Relaxed structures: R-3c NdAlO3(10-14) on Pm-3m LaAlO3(110)

1 cell of NdAlO3(10-14) on 2 of LaAlO3(110), with [1-210] along [1-10]; the film is strained by +0.8% and +0.4% in the plane and −0.3% along its normal. The learned potential PET-MAD placed the film on the substrate, for up to three pairs of terminations. DFT then relaxed up to 6 Å on each side of the interface, with the rest of the substrate held and the rest of the film rigid, and the same atoms of each slab alone.

The interface (28 Al, 14 La, 14 Nd and 84 O atoms), relaxed in r2SCAN+rVV10:
140
Lattice="0 5.3384 0 -7.5497 0 0 0 0 50.4" pbc="T T F"
O -5.662 4.324 6.884
O -1.887 4.324 6.884
O -7.549 2.528 7.785
O -3.774 2.528 7.785
La -3.774 5.275 7.849
La 0.001 5.275 7.849
Al -5.661 2.824 7.958
Al -1.886 2.824 7.958
O -5.661 1.278 9.093
O -1.886 1.278 9.093
O -5.662 3.895 9.41
O -1.887 3.895 9.41
Al -5.661 0.003 10.568
O -3.775 0.019 10.569
Al -1.887 0.003 10.568
O 0 0.019 10.569
La -3.777 2.647 10.594
La -0.002 2.647 10.594
O -5.662 1.38 11.862
O -1.887 1.38 11.862
O -5.66 4.064 11.977
O -1.885 4.064 11.977
La -3.775 0 13.245
La 0 0 13.245
Al -5.662 2.669 13.245
O -3.775 2.669 13.245
Al -1.887 2.669 13.245
O 0 2.669 13.245
O -5.662 1.335 14.579
O -1.887 1.335 14.579
O -5.662 4.004 14.579
O -1.887 4.004 14.579
Al -5.662 0 15.914
O -3.775 0 15.914
Al -1.887 0 15.914
O 0 0 15.914
La -3.775 2.669 15.914
La 0 2.669 15.914
O -5.662 1.335 17.248
O -1.887 1.335 17.248
O -5.662 4.004 17.248
O -1.887 4.004 17.248
La -3.775 0 18.583
La 0 0 18.583
Al -5.662 2.669 18.583
O -3.775 2.669 18.583
Al -1.887 2.669 18.583
O 0 2.669 18.583
O -1.854 1.287 19.875
O -5.658 4.048 19.876
O -5.693 1.375 19.966
O -1.894 3.96 19.968
O -3.775 0.051 21.223
Al -1.893 0.012 21.26
La -7.545 2.668 21.251
La -3.769 2.667 21.251
Al -5.654 5.323 21.259
O 0 5.286 21.296
O -1.875 1.427 22.509
O -5.572 3.907 22.508
O -5.681 1.249 22.683
O -1.976 4.085 22.682
La -3.77 0 23.927
Al -5.669 2.679 23.941
Al -1.883 2.657 23.939
O -0.003 2.771 23.884
La -7.54 5.337 23.922
O -3.778 2.567 24.02
O -1.747 1.205 25.144
O -5.633 4.138 25.14
O -5.809 1.471 25.398
O -1.934 3.866 25.402
O -3.787 0.165 26.522
Al -1.901 0.011 26.598
Nd -3.767 2.662 26.575
Nd -0.008 2.683 26.584
Al -5.67 5.334 26.593
O -0.013 5.182 26.691
O -1.854 1.514 27.747
O -5.502 3.842 27.751
O -5.734 1.176 28.063
O -2.084 4.171 28.061
O -0.026 2.846 29.125
Nd -3.816 0.021 29.229
Al -5.688 2.678 29.219
Al -1.913 2.679 29.223
Nd -0.018 5.336 29.22
O -3.8 2.512 29.321
O -1.756 1.184 30.388
O -5.658 4.179 30.376
O -5.861 1.513 30.688
O -1.952 3.847 30.705
O -3.84 0.129 31.774
Al -5.702 0.015 31.858
Al -1.927 0.014 31.858
Nd -3.815 2.68 31.858
Nd -0.044 2.685 31.858
O -0.014 5.239 31.94
O -1.932 1.457 33.036
O -5.563 3.877 33.039
O -5.723 1.242 33.308
O -2.091 4.161 33.308
O -0.094 2.798 34.404
Nd -3.848 0.016 34.487
Nd -0.069 0.011 34.488
Al -5.731 2.683 34.488
Al -1.956 2.684 34.488
O -3.817 2.57 34.57
O -1.817 1.208 35.669
O -5.736 4.126 35.666
O -5.895 1.492 35.938
O -1.977 3.911 35.938
O -3.897 0.129 37.034
Al -5.759 0.015 37.118
Al -1.984 0.014 37.118
Nd -3.873 2.68 37.118
Nd -0.101 2.685 37.117
O -0.071 5.239 37.2
O -1.978 1.498 38.287
O -5.654 3.87 38.297
O -5.768 1.212 38.614
O -2.078 4.161 38.605
Nd -3.886 0.02 39.793
Nd -0.102 0.009 39.773
Al -5.758 2.679 39.797
Al -1.992 2.692 39.799
O -0.103 2.74 39.75
O -3.875 2.63 39.852
O -1.933 1.199 40.874
O -5.764 4.169 40.877
O -5.812 1.458 41.391
O -1.992 3.91 41.387
Al -1.98 0.224 42.388
Al -5.775 5.144 42.392
O -3.881 0.039 42.48
Nd -3.886 2.678 42.529
O -0.109 5.327 42.542
Nd -0.111 2.689 42.553
O -1.994 1.688 43.483
O -5.751 3.683 43.486

The strained slab of R-3c NdAlO3(10-14) alone (14 Al, 14 Nd and 42 O atoms), relaxed in r2SCAN+rVV10:
70
Lattice="0 5.3384 0 -7.5497 0 0 0 0 32" pbc="T T F"
O -5.679 1.684 7.1
O -1.881 3.656 7.103
O -3.761 0.05 8.043
Nd -3.757 2.655 8.036
Nd -7.534 2.683 8.058
O -7.537 5.292 8.121
Al -5.644 0.212 8.155
Al -1.895 5.127 8.161
O -1.867 1.487 9.111
O -5.584 3.853 9.109
O -5.668 1.135 9.702
O -1.96 4.204 9.706
O -7.549 2.759 10.634
Nd -3.774 0.015 10.747
Al -5.666 2.677 10.721
Al -1.881 2.662 10.722
Nd -7.537 5.324 10.72
O -3.771 2.582 10.766
O -5.647 4.192 11.844
O -1.774 1.147 11.855
O -5.79 1.546 12.243
O -1.906 3.795 12.256
O -3.809 0.117 13.286
Al -5.671 0.003 13.37
Al -1.896 0.002 13.37
Nd -3.784 2.668 13.37
Nd -0.013 2.673 13.37
O -7.532 5.227 13.452
O -1.901 1.445 14.548
O -5.532 3.865 14.552
O -5.692 1.23 14.82
O -2.06 4.149 14.82
O -0.063 2.786 15.916
Nd -3.816 0.004 16
Al -5.699 2.671 16
Al -1.924 2.672 16
Nd -0.038 5.338 16
O -3.786 2.558 16.082
O -1.786 1.196 17.181
O -5.704 4.114 17.178
O -5.864 1.48 17.45
O -1.946 3.899 17.45
O -3.866 0.117 18.546
Al -5.728 0.003 18.63
Al -1.953 0.002 18.63
Nd -3.841 2.668 18.63
Nd -0.07 2.673 18.63
O -0.04 5.227 18.712
O -1.947 1.486 19.799
O -5.623 3.858 19.809
O -5.736 1.2 20.127
O -2.047 4.149 20.118
Nd -3.855 0.008 21.306
Al -5.727 2.667 21.31
Al -1.961 2.681 21.311
O -0.071 2.728 21.262
Nd -0.071 5.336 21.285
O -3.843 2.618 21.364
O -1.902 1.187 22.387
O -5.733 4.157 22.389
O -5.781 1.447 22.903
O -1.961 3.898 22.899
Al -1.949 0.212 23.9
Al -5.744 5.132 23.905
O -3.85 0.027 23.993
Nd -3.855 2.666 24.041
Nd -0.08 2.677 24.065
O -0.077 5.316 24.055
O -1.963 1.677 24.995
O -5.72 3.671 24.998
